Relaxed surfaces of ThRuAlH2 (P63/mmc)

Miller indices refer to the conventional cell with roughly a = 4.4 Å, c = 8.1 Å. A slab's termination, or an adsorbate's site, needn't be the most stable one. Unless it was free, the lattice is the bulk crystal's, which may come from another functional.

A (10-12) slab (8 Al, 16 H, 8 Ru and 8 Th atoms), relaxed in r2SCAN:
40
Lattice="4.4102 0 0 0 11.1317 0 0 0 27.2467" pbc="T T F"
H 2.205 10.395 8.168
H 2.205 3.896 8.65
Al 0 6.062 8.956
Ru 2.205 0.562 9.263
Th 0 2.924 9.605
Th 2.205 8.498 9.651
Ru 2.205 5.174 9.786
Al 0 10.822 9.858
H 2.205 1.977 10.285
H 0 7.741 10.487
H 2.205 6.419 11.007
H 0 1.449 11.553
Ru 0 9.029 11.641
Al 2.205 3.58 11.769
Th 2.205 0.364 12.172
Th 0 5.91 12.259
Ru 0 2.69 12.708
Al 2.205 8.249 12.732
H 0 10.28 12.871
H 2.205 5.225 13.328
H 0 3.934 13.919
H 2.205 10.011 14.376
Al 0 0.91 14.515
Ru 2.205 6.469 14.538
Th 2.205 3.249 14.988
Th 0 8.795 15.074
Al 0 5.58 15.478
Ru 2.205 0.13 15.606
H 2.205 7.71 15.694
H 0 2.74 16.239
H 2.205 1.418 16.76
H 0 7.183 16.962
Al 2.205 9.469 17.389
Ru 0 3.985 17.46
Th 0 0.661 17.596
Th 2.205 6.235 17.641
Ru 0 8.597 17.983
Al 2.205 3.097 18.291
H 0 5.263 18.597
H 0 9.896 19.078

A (0001) slab (4 Al, 8 H, 4 Ru and 4 Th atoms), relaxed in r2SCAN with the first 7 atoms held:
20
Lattice="4.4102 0 0 -2.2051 3.8193 0 0 0 30.0905" pbc="T T F"
Th 0 0 12.159
H 0 2.546 12.459
Al 2.205 1.273 14.183
Ru 0 2.546 14.183
H 0 2.546 15.907
Th 0 0 16.208
H 2.205 1.273 16.508
H 0 2.546 8.165
Th 0 0 8.439
H 2.205 1.273 8.367
Ru 2.205 1.273 10.101
Al 0 2.546 10.115
H 2.205 1.273 11.824
Ru 2.205 1.273 18.24
Al 0 2.546 18.245
H 2.205 1.273 19.93
Th 0 0 20.34
H 0 2.546 20.49
Ru 0 2.546 22.118
Al 2.205 1.273 22.45

A (11-24) slab (14 Al, 28 H, 14 Ru and 14 Th atoms), relaxed in r2SCAN:
70
Lattice="7.6386 0 0 0 11.9735 0 0 0 27.1074" pbc="T T F"
H 2.939 0.09 7.998
H 4.7 6.077 7.998
Al 5.257 1.338 9.079
Al 2.381 7.325 9.079
Ru 2.827 1.239 9.243
Ru 4.812 7.226 9.243
Th 3.731 4.369 9.345
H 1.202 4.457 9.255
Th 3.908 10.356 9.345
H 6.437 10.444 9.255
H 2.554 2.518 10.4
Al 6.428 5.717 10.421
H 5.085 8.504 10.4
Al 1.211 11.704 10.421
Ru 1.279 5.612 10.508
Ru 6.359 11.599 10.508
Th 0.105 2.748 10.717
H 5.229 2.941 10.71
Th 7.533 8.735 10.717
H 2.41 8.927 10.71
H 6.353 0.829 11.778
H 1.285 6.816 11.778
Th 3.792 1.147 11.985
Ru 5.13 4.095 11.96
Th 3.847 7.133 11.985
Ru 2.508 10.082 11.96
Al 2.575 4.145 12.175
Al 5.063 10.132 12.175
H 1.255 1.296 12.306
H 6.383 7.283 12.306
H 5.085 5.26 13.29
H 2.554 11.247 13.29
Ru 1.246 2.483 13.554
Al 6.329 2.483 13.554
Th 0 5.476 13.554
Al 1.31 8.469 13.554
Ru 6.393 8.469 13.554
Th 0 11.463 13.554
H 2.554 5.692 13.818
H 5.085 11.679 13.818
H 1.255 3.669 14.801
H 6.383 9.656 14.801
Al 2.575 0.82 14.933
Al 5.063 6.807 14.933
Ru 5.13 0.87 15.148
Th 3.792 3.818 15.123
Ru 2.508 6.856 15.148
Th 3.847 9.805 15.123
H 6.353 4.136 15.329
H 1.285 10.123 15.329
H 5.229 2.024 16.397
Th 0.105 2.217 16.39
H 2.41 8.011 16.397
Th 7.533 8.203 16.39
Ru 6.359 5.34 16.599
Ru 1.279 11.326 16.599
H 2.554 2.447 16.707
Al 1.211 5.235 16.686
H 5.085 8.434 16.707
Al 6.428 11.222 16.686
Th 3.731 0.596 17.762
Th 3.908 6.582 17.762
H 1.202 0.508 17.852
Ru 2.827 3.726 17.865
H 6.437 6.495 17.852
Ru 4.812 9.713 17.865
Al 5.257 3.627 18.028
Al 2.381 9.614 18.028
H 2.939 4.875 19.11
H 4.7 10.862 19.11

A (10-13) slab (10 Al, 20 H, 10 Ru and 10 Th atoms), relaxed in r2SCAN with the first 20 atoms held:
50
Lattice="4.4102 0 0 2.2051 14.0303 0 0 0 27.6817" pbc="T T F"
H 4.41 0.431 11.851
H 4.41 6.926 12.218
Al 4.41 10 12.157
Th 4.41 13.248 12.341
Al 2.205 2.465 12.524
H 2.205 5.54 12.463
H 2.205 12.035 12.83
Ru 4.41 1.426 13.259
Th 4.41 4.673 13.443
Ru 4.41 7.921 13.626
H 4.41 11.342 14.055
H 2.205 3.807 14.423
Al 2.205 6.881 14.361
Th 2.205 10.129 14.545
H 4.41 2.42 14.667
Al 2.205 13.376 14.729
H 4.41 8.916 15.034
Ru 4.41 12.337 15.463
Th 2.205 1.554 15.647
Ru 2.205 4.802 15.831
H 4.41 13.071 7.94
Ru 2.205 0.01 9.335
Th 4.41 11.147 9.383
H 2.205 3.494 9.629
Al 2.205 13.239 9.948
H 2.204 10.026 9.962
Th 4.41 2.36 10.327
Al 4.41 5.564 10.299
H 4.411 8.877 10.563
H 2.205 1.15 10.68
Ru 2.205 4.522 10.988
Ru 2.205 11.092 11.319
Th 2.205 7.828 11.389
H 2.205 8.258 16.354
Al 4.41 3.754 16.533
H 4.41 0.819 16.744
Th 4.41 6.999 16.694
H 4.41 13.358 16.868
Al 4.41 10.287 17.018
H 2.205 5.877 17.123
Ru 2.205 9.397 17.686
Th 2.205 12.535 17.659
Ru 4.409 1.861 18.168
Al 2.204 0.892 18.826
Th 2.205 4.179 18.753
H 2.205 10.514 18.955
Ru 4.41 6.645 19.13
Al 2.205 7.639 19.401
H 4.41 2.912 19.495
H 4.41 5.08 19.726
